Relaxed structures: F-43m ZnSe(110) on I41/a SrAu2O4(110)

4 cells of ZnSe(110) on 2 of SrAu2O4(110), with [1-12] along [1-11]; the film is strained by +1.9% and −3.0% in the plane and +0.6% along its normal. The learned potential PET-MAD placed the film on the substrate, for up to three pairs of terminations. DFT then relaxed up to 6 Å on each side of the interface, with the rest of the substrate held and the rest of the film rigid, and the same atoms of each slab alone.

The interface (36 Au, 72 O, 40 Se, 18 Sr and 40 Zn atoms), relaxed in r2SCAN+rVV10:
206
Lattice="6.7145 0 0 -2.0689 13.2686 0 0 0 53.76" pbc="T T F"
Au 0.878 2.784 7.32
Au -0.156 9.419 7.32
O 2.273 1.51 7.64
O 1.238 8.145 7.64
O 5.891 2.565 8.065
O 4.857 9.199 8.065
Sr 5.562 6.555 8.47
Sr 4.528 13.19 8.47
O 4.19 0.117 8.701
O 3.156 6.751 8.701
O 4.472 4.502 9.122
O 3.438 11.136 9.122
Au 3.2 1.682 9.394
Au 2.604 4.982 9.429
Au 2.166 8.316 9.394
Au 1.57 11.617 9.429
O 0.694 5.542 9.906
O -0.34 12.176 9.906
O 2.1 3.187 10.161
O 1.065 9.821 10.161
Sr 6.158 3.355 10.476
Sr 5.124 9.99 10.476
O -0.01 0.774 10.829
O -1.044 7.408 10.829
O 4.2 1.76 11.13
O 3.166 8.395 11.13
Au 1.671 0.002 11.59
Au 5.03 0.007 11.631
Au 0.637 6.636 11.59
Au 3.995 6.641 11.631
O 4.813 4.882 12.151
O 3.778 11.516 12.151
O 2.309 5.877 12.404
O 1.274 12.511 12.404
Sr 2.825 3.318 12.651
Sr 1.791 9.952 12.651
O 0.241 3.437 12.993
O -0.793 10.071 12.993
O 1.606 1.11 13.282
O 0.572 7.744 13.282
Au -0.259 1.659 13.79
Au -0.776 4.976 13.79
Au -1.293 8.293 13.79
Au -1.81 11.61 13.79
O 4.591 2.207 14.297
O 3.556 8.841 14.297
O 4.922 6.515 14.586
O 3.887 13.149 14.586
Sr 3.357 0 14.881
Sr 2.323 6.634 14.881
O 2.841 4.085 15.177
O 1.807 10.719 15.177
O 0.332 5.075 15.465
O -0.702 11.71 15.465
Au 1.161 3.317 15.973
Au 4.519 3.317 15.973
Au 0.127 9.952 15.973
Au 3.484 9.952 15.973
O 1.991 1.559 16.481
O 0.956 8.193 16.481
O 6.196 2.55 16.769
O 5.162 9.184 16.769
Sr 0 0 17.065
Sr -1.034 6.634 17.065
O 4.116 0.119 17.36
O 3.081 6.754 17.36
O 4.446 4.427 17.649
O 3.412 11.062 17.649
Au 3.099 1.659 18.157
Au 2.581 4.976 18.157
Au 2.064 8.293 18.157
Au 1.547 11.61 18.157
O 0.716 5.524 18.664
O -0.318 12.159 18.664
O 2.082 3.198 18.953
O 1.047 9.832 18.953
Sr -0.517 3.317 19.248
Sr -1.552 9.952 19.248
O 0.001 0.768 19.544
O -1.033 7.402 19.544
O 4.207 1.758 19.832
O 3.172 8.393 19.832
Au 1.679 0 20.34
Au 5.036 0 20.34
Au 0.644 6.634 20.34
Au 4.001 6.634 20.34
O 4.831 4.876 20.848
O 3.796 11.51 20.848
O 2.322 5.867 21.136
O 1.287 12.501 21.136
Sr 2.816 3.312 21.359
Sr 1.809 9.963 21.453
O 0.248 3.453 21.712
O -0.801 10.092 21.771
O 1.615 1.093 22.025
O 0.543 7.764 22.001
Au -0.245 1.674 22.476
Au 5.928 4.976 22.515
Au 5.404 8.322 22.54
Au 4.877 11.616 22.543
O 4.613 2.273 22.86
O 3.555 8.885 23.117
O 4.909 6.524 23.291
O 3.842 13.174 23.276
Sr 2.291 6.6 23.563
Sr 1.224 13.26 23.698
O 2.687 4.009 23.787
O 1.81 10.734 24.02
O 0.255 5.042 24.234
O -0.748 11.729 24.252
Au 4.36 3.286 24.548
Au 1.071 3.269 24.722
Au 3.468 9.94 24.848
Au 0.129 9.99 24.779
O 0.948 8.203 25.153
O 1.926 1.519 25.35
O 6.05 2.519 25.357
Sr -1.048 6.752 25.621
O 5.169 9.226 25.64
Sr 6.519 0.017 25.702
O 3.207 6.582 25.831
O 3.44 3.733 26.341
O 1.957 13.136 26.36
O 3.486 10.939 26.614
Au 3.55 1.758 26.711
Au 2.023 7.875 26.9
Zn 3.292 5.27 27.279
Zn 5.024 10.193 27.554
Zn 1.929 11.748 27.676
Se 5.348 2.655 28.207
Se 0.744 9.542 28.152
Se -0.767 12.624 28.335
Zn 0.717 1.612 28.688
Se 3.326 6.996 28.78
Se -0.277 6.189 30.025
Se 2.082 2.973 30.143
Se 4.463 9.686 30.144
Se 2.329 12.732 30.083
Zn 4.318 1.893 30.251
Zn 1.973 5.529 30.312
Zn -0.087 8.588 30.327
Zn 4.65 12.076 30.348
Zn 5.568 5.406 32.138
Zn 3.375 8.724 32.146
Zn 1.231 11.992 32.128
Zn 1.007 2.129 32.202
Se 5.434 2.924 32.181
Se 3.281 6.256 32.237
Se 1.103 9.546 32.21
Se -1.002 12.957 32.3
Zn 4.388 2.069 34.2
Se 2.124 2.929 34.2
Zn 2.192 5.386 34.2
Se -0.072 6.246 34.2
Zn -0.004 8.704 34.2
Se 4.447 9.563 34.2
Zn 4.515 12.021 34.2
Se 2.251 12.88 34.2
Zn 1.03 2.069 36.207
Se 5.481 2.929 36.208
Zn 5.549 5.386 36.207
Se 3.286 6.246 36.208
Zn 3.353 8.704 36.207
Se 1.09 9.563 36.208
Zn 1.157 12.021 36.207
Se -1.106 12.88 36.208
Zn 4.388 2.069 38.215
Se 2.124 2.929 38.215
Zn 2.192 5.386 38.215
Se -0.072 6.246 38.215
Zn -0.004 8.704 38.215
Se 4.447 9.563 38.215
Zn 4.515 12.021 38.215
Se 2.251 12.88 38.215
Zn 1.03 2.069 40.223
Se 5.481 2.929 40.223
Zn 5.549 5.386 40.223
Se 3.286 6.246 40.223
Zn 3.353 8.704 40.223
Se 1.09 9.563 40.223
Zn 1.157 12.021 40.223
Se -1.106 12.88 40.223
Zn 4.377 2.062 42.202
Se 2.109 2.92 42.247
Zn 2.181 5.379 42.202
Se -0.087 6.238 42.247
Zn -0.015 8.696 42.202
Se 4.432 9.555 42.247
Zn 4.504 12.013 42.202
Se 2.236 12.872 42.247
Se 5.477 2.94 44.208
Se 3.281 6.257 44.208
Se 1.085 9.575 44.208
Se -1.11 12.892 44.208
Zn 1.032 2.09 44.315
Zn 5.551 5.407 44.315
Zn 3.355 8.724 44.315
Zn 1.159 12.041 44.315
Zn 4.059 1.817 45.764
Zn 1.863 5.134 45.764
Zn -0.333 8.451 45.764
Zn 4.186 11.769 45.764
Se 2.022 2.852 46.398
Se -0.174 6.17 46.398
Se 4.345 9.487 46.398
Se 2.149 12.804 46.398

The strained slab of F-43m ZnSe(110) alone (40 Se and 40 Zn atoms), relaxed in r2SCAN+rVV10:
80
Lattice="6.7145 0 0 -2.0689 13.2686 0 0 0 32" pbc="T T F"
Se 5.399 2.908 6.811
Se 3.202 6.226 6.812
Se 1.006 9.541 6.811
Se -1.192 12.859 6.814
Zn 0.718 1.872 7.449
Zn 5.236 5.189 7.45
Zn 3.038 8.506 7.451
Zn 0.843 11.822 7.451
Zn 4.407 2.152 8.898
Zn 2.212 5.469 8.898
Zn 0.016 8.785 8.898
Zn 4.533 12.101 8.901
Se 2.137 2.999 9.004
Se -0.059 6.317 9.003
Se 4.46 9.633 9.004
Se 2.263 12.951 9.004
Zn 1.036 2.128 11.012
Se 5.482 2.985 10.966
Zn 5.554 5.445 11.012
Se 3.286 6.302 10.966
Zn 3.359 8.762 11.011
Se 1.09 9.62 10.966
Zn 1.163 12.079 11.012
Se -1.106 12.937 10.967
Zn 4.404 2.14 12.991
Se 2.14 2.999 12.991
Zn 2.208 5.457 12.991
Se -0.056 6.316 12.991
Zn 0.012 8.774 12.991
Se 4.463 9.633 12.991
Zn 4.53 12.091 12.991
Se 2.267 12.951 12.991
Zn 1.046 2.14 14.998
Se 5.497 2.999 14.999
Zn 5.565 5.457 14.998
Se 3.301 6.316 14.999
Zn 3.369 8.774 14.998
Se 1.105 9.633 14.999
Zn 1.173 12.091 14.998
Se -1.09 12.951 14.999
Zn 4.404 2.14 17.006
Se 2.14 2.999 17.006
Zn 2.208 5.457 17.006
Se -0.056 6.316 17.006
Zn 0.012 8.774 17.006
Se 4.463 9.633 17.006
Zn 4.53 12.091 17.006
Se 2.267 12.951 17.006
Zn 1.046 2.14 19.014
Se 5.497 2.999 19.014
Zn 5.565 5.457 19.014
Se 3.301 6.316 19.014
Zn 3.369 8.774 19.014
Se 1.105 9.633 19.014
Zn 1.173 12.091 19.014
Se -1.09 12.951 19.014
Zn 4.393 2.132 20.993
Se 2.125 2.991 21.038
Zn 2.197 5.449 20.993
Se -0.071 6.308 21.038
Zn 0.001 8.766 20.993
Se 4.447 9.625 21.038
Zn 4.52 12.083 20.993
Se 2.252 12.942 21.038
Se 5.493 3.011 22.999
Se 3.297 6.328 22.999
Se 1.101 9.645 22.999
Se -1.094 12.962 22.999
Zn 1.048 2.16 23.106
Zn 5.567 5.477 23.106
Zn 3.371 8.794 23.106
Zn 1.175 12.111 23.106
Zn 4.075 1.887 24.555
Zn 1.879 5.205 24.555
Zn -0.317 8.522 24.555
Zn 4.202 11.839 24.555
Se 2.038 2.923 25.189
Se -0.158 6.24 25.189
Se 4.361 9.557 25.189
Se 2.165 12.874 25.189
